Relaxed structures: I-42d SiO2(110) on Pmc21 ScAlN2(010) [wurtzite (10-10)]

2 cells of SiO2(110) on 3 of ScAlN2(010), with [1-11] along [001]; the film is strained by +1.5% and −4.0% in the plane and +1.2% along its normal. The learned potential PET-MAD placed the film on the substrate, for up to three pairs of terminations. DFT then relaxed up to 6 Å on each side of the interface, with the rest of the substrate held and the rest of the film rigid, and the same atoms of each slab alone.

The interface (24 Al, 48 N, 44 O, 24 Sc and 22 Si atoms), relaxed in r2SCAN+rVV10:
162
Lattice="0 4.9339 0 -9.9652 0 0 0 0 56" pbc="T T F"
Sc -6.649 4.903 7.429
Sc -3.328 4.903 7.429
Sc -0.006 4.903 7.429
N -6.65 2.862 7.454
N -3.328 2.862 7.454
N -0.006 2.862 7.454
Al -8.311 2.433 8.291
Al -4.989 2.433 8.291
Al -1.668 2.433 8.291
N -8.311 0.511 8.436
N -4.989 0.511 8.436
N -1.667 0.511 8.436
N -8.31 2.97 10.106
N -4.988 2.97 10.106
N -1.666 2.97 10.106
Al -8.309 4.844 10.225
Al -4.988 4.844 10.225
Al -1.666 4.844 10.225
N -6.648 0.309 11.131
N -3.326 0.309 11.131
N -0.005 0.309 11.131
Sc -6.647 2.473 11.178
Sc -3.325 2.473 11.178
Sc -0.004 2.473 11.178
Sc -6.644 0.003 13.247
Sc -3.322 0.003 13.247
Sc 0 0.003 13.247
N -6.644 2.775 13.295
N -3.322 2.775 13.295
N 0 2.775 13.295
Al -8.304 2.375 14.222
Al -4.983 2.375 14.222
Al -1.661 2.375 14.222
N -8.304 0.497 14.341
N -4.983 0.497 14.341
N -1.661 0.497 14.341
N -8.304 2.964 15.993
N -4.983 2.964 15.993
N -1.661 2.964 15.993
Al -8.304 4.842 16.112
Al -4.983 4.842 16.112
Al -1.661 4.842 16.112
N -6.644 0.308 17.039
N -3.322 0.308 17.039
N 0 0.308 17.039
Sc -6.644 2.47 17.087
Sc -3.322 2.47 17.087
Sc 0 2.47 17.087
Sc -6.644 0.003 19.163
Sc -3.322 0.003 19.163
Sc 0 0.003 19.163
N -6.644 2.775 19.21
N -3.322 2.775 19.21
N 0 2.775 19.21
Al -8.304 2.375 20.138
Al -4.983 2.375 20.138
Al -1.661 2.375 20.138
N -8.304 0.497 20.256
N -4.983 0.497 20.256
N -1.661 0.497 20.256
N -8.304 2.964 21.909
N -4.983 2.964 21.909
N -1.661 2.964 21.909
Al -8.304 4.842 22.028
Al -4.983 4.842 22.028
Al -1.661 4.842 22.028
N -6.644 0.308 22.955
N -3.322 0.308 22.955
N 0 0.308 22.955
Sc -6.644 2.47 23.003
Sc -3.322 2.47 23.003
Sc 0 2.47 23.003
N -9.958 2.777 25.125
N -6.625 2.777 25.107
N -3.285 2.77 25.117
Sc -9.956 4.932 25.069
Sc -6.622 4.932 25.059
Sc -3.294 4.932 25.074
Al -8.284 2.384 26.02
Al -4.951 2.361 26.035
N -4.972 0.478 26.137
Al -1.653 2.369 26.098
N -8.288 0.51 26.153
N -1.625 0.479 26.179
N -4.918 2.94 27.778
N -8.299 2.973 27.788
N -1.64 2.934 27.9
Al -8.257 4.835 27.874
Al -4.867 4.843 27.93
Al -1.752 4.826 27.952
N -3.306 0.397 28.806
N -6.582 0.167 28.863
N -9.95 0.296 28.886
Sc -9.915 2.477 28.886
Sc -6.577 2.716 28.985
Sc -3.436 2.426 29.078
Si -6.992 0.446 30.53
O -7.655 1.908 30.539
O -5.031 2.69 30.549
Si -9.797 4.856 30.54
O -0.62 3.397 30.798
O -8.284 4.423 30.856
O -0.453 0.97 31.6
O -5.865 4.92 31.621
Si -5.358 3.397 31.968
Si -0.398 2.48 32.171
O -9.056 2.983 32.896
O -4.011 3.35 32.858
O -6.442 2.744 32.992
O -1.576 2.743 33.177
Si -7.797 2.651 33.834
Si -2.998 2.696 33.906
O -8.052 1.143 34.347
O -3.218 1.164 34.378
O -7.851 3.619 35.128
O -2.934 3.607 35.229
Si -7.754 0.224 35.626
Si -2.771 0.224 35.626
O -6.245 0.505 36.12
O -1.263 0.505 36.12
O -8.736 0.502 36.873
O -3.753 0.502 36.873
Si -5.263 0.223 37.367
Si -0.28 0.223 37.367
O -5.533 3.642 37.848
O -0.55 3.642 37.848
O -5.529 1.175 38.642
O -0.546 1.175 38.642
Si -5.262 2.691 39.121
Si -0.28 2.691 39.121
O -8.736 2.972 39.616
O -3.754 2.972 39.616
O -6.245 2.969 40.369
O -1.262 2.969 40.369
Si -7.754 2.69 40.863
Si -2.772 2.69 40.863
O -8.024 1.175 41.343
O -3.041 1.175 41.343
O -8.02 3.642 42.137
O -3.038 3.642 42.137
Si -7.754 0.224 42.617
Si -2.771 0.224 42.617
O -6.245 0.505 43.111
O -1.263 0.505 43.111
O -8.733 0.518 43.867
O -3.75 0.518 43.867
Si -5.26 0.23 44.355
Si -0.277 0.23 44.355
O -5.496 3.651 44.852
O -0.513 3.651 44.852
O -5.558 1.183 45.623
O -0.575 1.183 45.623
Si -5.255 2.69 46.121
Si -0.272 2.69 46.121
O -8.716 2.912 46.611
O -3.733 2.912 46.611
O -6.271 2.952 47.353
O -1.288 2.952 47.353
Si -7.683 2.245 47.653
Si -2.7 2.245 47.653
O -8.004 1.093 48.574
O -3.021 1.093 48.574

The strained slab of I-42d SiO2(110) alone (44 O and 22 Si atoms), relaxed in r2SCAN+rVV10:
66
Lattice="0 4.9339 0 -9.9652 0 0 0 0 32" pbc="T T F"
O -7.966 0.327 6.556
O -0.031 1.926 7.622
Si -6.793 0.469 7.739
Si -9.159 0.561 7.702
O -5.814 1.738 7.718
O -5.791 4.2 8.011
O -0.342 4.402 7.964
Si -5.492 2.86 8.838
Si -0.276 3.017 8.79
O -7.983 0.621 8.867
O -3.996 2.859 9.41
O -8.96 3.099 9.736
O -1.519 2.735 9.758
O -6.409 2.703 10.147
Si -2.906 2.607 10.578
Si -7.878 2.603 10.791
O -3.093 1.149 11.235
O -8.208 1.133 11.32
O -2.981 3.621 11.844
O -7.932 3.555 12.083
Si -7.782 0.158 12.496
Si -2.799 0.158 12.496
O -6.273 0.44 12.991
O -1.291 0.44 12.991
O -8.764 0.436 13.744
O -3.781 0.436 13.744
Si -5.291 0.158 14.238
Si -0.308 0.158 14.238
O -5.561 3.577 14.718
O -0.578 3.577 14.718
O -5.557 1.109 15.512
O -0.575 1.109 15.512
Si -5.29 2.625 15.992
Si -0.308 2.625 15.992
O -8.764 2.907 16.486
O -3.782 2.907 16.486
O -6.273 2.903 17.239
O -1.29 2.903 17.239
Si -7.782 2.625 17.733
Si -2.8 2.625 17.733
O -8.052 1.11 18.213
O -3.069 1.11 18.213
O -8.048 3.576 19.007
O -3.066 3.576 19.007
Si -7.782 0.158 19.487
Si -2.799 0.158 19.487
O -6.273 0.44 19.981
O -1.291 0.44 19.981
O -8.761 0.453 20.737
O -3.778 0.453 20.737
Si -5.288 0.165 21.225
Si -0.305 0.165 21.225
O -5.524 3.586 21.722
O -0.541 3.586 21.722
O -5.586 1.117 22.493
O -0.603 1.117 22.493
Si -5.283 2.625 22.992
Si -0.3 2.625 22.992
O -8.744 2.846 23.481
O -3.761 2.846 23.481
O -6.298 2.887 24.223
O -1.316 2.887 24.223
Si -7.711 2.179 24.523
Si -2.728 2.179 24.523
O -8.032 1.028 25.445
O -3.049 1.028 25.445
